Relaxed structures: Fm-3m KCl(110) on R-3m RbHoSe2(10-14)

4 cells of KCl(110) on 3 of RbHoSe2(10-14), with [1-10] along [20-2-1]; the film is strained by +4.9% and +0.4% in the plane and −2.7% along its normal. The learned potential PET-MAD placed the film on the substrate, for up to three pairs of terminations. DFT then relaxed up to 6 Å on each side of the interface, with the rest of the substrate held and the rest of the film rigid, and the same atoms of each slab alone.

The interface (36 Cl, 18 Ho, 36 K, 18 Rb and 36 Se atoms), relaxed in r2SCAN+rVV10:
144
Lattice="0 9.2543 0 -12.5285 0 0 0 0 50.4" pbc="T T F"
Rb -10.435 8.978 7.249
Rb -6.259 8.978 7.249
Rb -2.083 8.978 7.249
Se -12.527 2.468 7.26
Se -8.351 2.468 7.26
Se -4.175 2.468 7.26
Ho -10.442 4.283 7.747
Ho -6.266 4.283 7.747
Ho -2.09 4.283 7.747
Se -8.353 6.285 7.709
Se -4.177 6.285 7.709
Se 0 6.285 7.709
Se -10.441 4.351 10.507
Se -6.265 4.351 10.507
Se -2.089 4.351 10.507
Rb -8.352 1.654 10.576
Rb -4.176 1.654 10.576
Rb 0.001 1.654 10.576
Ho -8.354 6.362 10.593
Ho -4.178 6.362 10.593
Ho -0.002 6.362 10.593
Se -10.442 8.289 10.802
Se -6.266 8.289 10.802
Se -2.089 8.289 10.802
Se -8.352 6.275 13.503
Se -4.176 6.275 13.503
Se 0 6.275 13.503
Rb -10.441 3.6 13.724
Rb -6.264 3.6 13.724
Rb -2.088 3.6 13.724
Ho -10.441 8.228 13.724
Ho -6.264 8.228 13.724
Ho -2.088 8.228 13.724
Se -8.352 0.926 13.944
Se -4.176 0.926 13.944
Se 0 0.926 13.944
Se -10.441 8.159 16.59
Se -6.264 8.159 16.59
Se -2.088 8.159 16.59
Ho -8.352 0.858 16.811
Ho -4.176 0.858 16.811
Ho 0 0.858 16.811
Rb -8.352 5.485 16.811
Rb -4.176 5.485 16.811
Rb 0 5.485 16.811
Se -10.441 2.811 17.031
Se -6.264 2.811 17.031
Se -2.088 2.811 17.031
Se -4.174 0.788 19.645
Se -12.511 0.789 19.717
Se -8.366 0.79 19.716
Se -4.167 4.696 19.846
Ho -6.302 2.713 19.871
Ho -2.047 2.711 19.88
Rb -6.31 7.386 19.86
Rb -2.042 7.393 19.899
Ho -10.438 2.745 20.003
Rb -10.435 7.376 20.121
Se -12.524 4.688 20.202
Se -8.356 4.685 20.182
Ho -4.181 4.786 22.495
Se -6.129 2.744 22.71
Se -2.217 2.74 22.734
Rb -4.197 0.08 22.837
Se -10.429 2.717 22.922
Ho -8.211 4.678 23.05
Ho -0.113 4.669 23.072
Se -6.164 6.582 23.147
Rb -8.215 0.082 23.225
Rb -0.103 0.07 23.234
Se -2.194 6.564 23.237
Se -10.428 6.438 23.56
Cl -7.469 4.096 25.747
Cl -0.752 4.059 25.778
K -3.993 3.758 25.901
K -4.014 8.124 26.028
K -10.369 3.903 26.172
Cl -7.167 8.694 26.202
K -10.309 8.348 26.263
Cl -0.9 8.67 26.254
Cl -4.045 1.542 28.007
K -7.189 1.711 28.098
K -0.911 1.686 28.141
Cl -4.051 5.994 28.114
K -7.201 6.244 28.057
K -0.902 6.232 28.093
Cl -10.315 1.58 28.192
Cl -10.318 6.145 28.311
K -4.054 8.497 30.249
K -4.048 3.835 30.312
Cl -7.168 3.924 30.273
Cl -0.921 3.919 30.283
K -10.312 8.526 30.336
Cl -7.17 8.542 30.284
Cl -0.932 8.537 30.301
K -10.305 3.868 30.364
Cl -10.311 1.577 32.432
K -7.179 1.577 32.432
Cl -4.047 1.577 32.432
K -0.915 1.577 32.432
Cl -10.311 6.204 32.432
K -7.179 6.204 32.432
Cl -4.047 6.204 32.432
K -0.915 6.204 32.432
K -10.311 3.89 34.579
Cl -7.179 3.89 34.579
K -4.047 3.89 34.579
Cl -0.915 3.89 34.579
K -10.311 8.517 34.579
Cl -7.179 8.517 34.579
K -4.047 8.517 34.579
Cl -0.915 8.517 34.579
Cl -10.311 1.577 36.725
K -7.179 1.577 36.725
Cl -4.047 1.577 36.725
K -0.915 1.577 36.725
Cl -10.311 6.204 36.725
K -7.179 6.204 36.725
Cl -4.047 6.204 36.725
K -0.915 6.204 36.725
K -10.311 3.89 38.872
Cl -7.179 3.89 38.872
K -4.047 3.89 38.872
Cl -0.915 3.89 38.872
K -10.311 8.517 38.872
Cl -7.179 8.517 38.872
K -4.047 8.517 38.872
Cl -0.915 8.517 38.872
Cl -10.31 1.576 41.048
Cl -4.046 1.576 41.048
Cl -10.31 6.203 41.048
Cl -4.046 6.203 41.048
K -7.176 1.579 41.064
K -0.912 1.579 41.064
K -7.176 6.206 41.064
K -0.912 6.206 41.064
K -10.312 3.885 43.052
Cl -7.178 3.894 43.108
K -4.048 3.885 43.052
Cl -0.914 3.894 43.108
K -10.312 8.513 43.052
Cl -7.178 8.521 43.108
K -4.048 8.513 43.052
Cl -0.914 8.521 43.108

The strained slab of Fm-3m KCl(110) alone (36 Cl and 36 K atoms), relaxed in r2SCAN+rVV10:
72
Lattice="0 9.2543 0 -12.5285 0 0 0 0 30.24" pbc="T T F"
Cl -7.175 3.888 6.596
Cl -0.91 3.888 6.596
Cl -7.175 8.515 6.596
Cl -0.91 8.515 6.596
K -10.309 3.882 6.658
K -4.045 3.882 6.658
K -10.309 8.509 6.658
K -4.045 8.509 6.658
K -7.174 1.573 8.637
K -0.91 1.573 8.637
K -7.174 6.2 8.637
K -0.91 6.2 8.637
Cl -10.308 1.572 8.662
Cl -4.044 1.572 8.662
Cl -10.308 6.199 8.662
Cl -4.044 6.199 8.662
K -10.306 3.885 10.842
Cl -7.175 3.887 10.828
K -4.041 3.885 10.842
Cl -0.911 3.887 10.828
K -10.306 8.512 10.842
Cl -7.175 8.514 10.828
K -4.041 8.512 10.842
Cl -0.911 8.514 10.828
Cl -10.305 1.573 12.967
K -7.172 1.573 12.967
Cl -4.04 1.573 12.967
K -0.908 1.573 12.967
Cl -10.305 6.2 12.967
K -7.172 6.2 12.967
Cl -4.04 6.2 12.967
K -0.908 6.2 12.967
K -10.305 3.886 15.114
Cl -7.172 3.886 15.114
K -4.04 3.886 15.114
Cl -0.908 3.886 15.114
K -10.305 8.514 15.114
Cl -7.172 8.514 15.114
K -4.04 8.514 15.114
Cl -0.908 8.514 15.114
Cl -10.305 1.573 17.261
K -7.172 1.573 17.261
Cl -4.04 1.573 17.261
K -0.908 1.573 17.261
Cl -10.305 6.2 17.261
K -7.172 6.2 17.261
Cl -4.04 6.2 17.261
K -0.908 6.2 17.261
K -10.305 3.886 19.407
Cl -7.172 3.886 19.407
K -4.04 3.886 19.407
Cl -0.908 3.886 19.407
K -10.305 8.514 19.407
Cl -7.172 8.514 19.407
K -4.04 8.514 19.407
Cl -0.908 8.514 19.407
Cl -10.303 1.573 21.584
K -7.169 1.575 21.6
Cl -4.039 1.573 21.584
K -0.905 1.575 21.6
Cl -10.303 6.2 21.584
K -7.169 6.202 21.6
Cl -4.039 6.2 21.584
K -0.905 6.202 21.6
K -10.306 3.882 23.588
Cl -7.171 3.89 23.644
K -4.042 3.882 23.588
Cl -0.907 3.89 23.644
K -10.306 8.509 23.588
Cl -7.171 8.517 23.644
K -4.042 8.509 23.588
Cl -0.907 8.517 23.644
